Relaxed structures from a DFT study of gaseous IrS; name: iridium monosulfide

They can include metastable forms and fragments. An ion may have rearranged or come apart. Learned potentials proposed many of the starting structures.

The neutral form of IrS (1 Ir and 1 S atoms, quartet), relaxed in ωB97X-D3(BJ):
2
pbc="F F F"
Ir -0.1 -0.26 -0.985
S 0.1 0.26 0.985

The cation of IrS (1 Ir and 1 S atoms, charge +1, quintet), relaxed in ωB97X-D3(BJ):
2
pbc="F F F"
Ir -0.082 -0.239 -1.007
S 0.082 0.239 1.007

The anion of IrS (1 Ir and 1 S atoms, charge -1, triplet), relaxed in ωB97X-D3(BJ):
2
pbc="F F F"
Ir -0.081 -0.286 -0.993
S 0.081 0.286 0.993
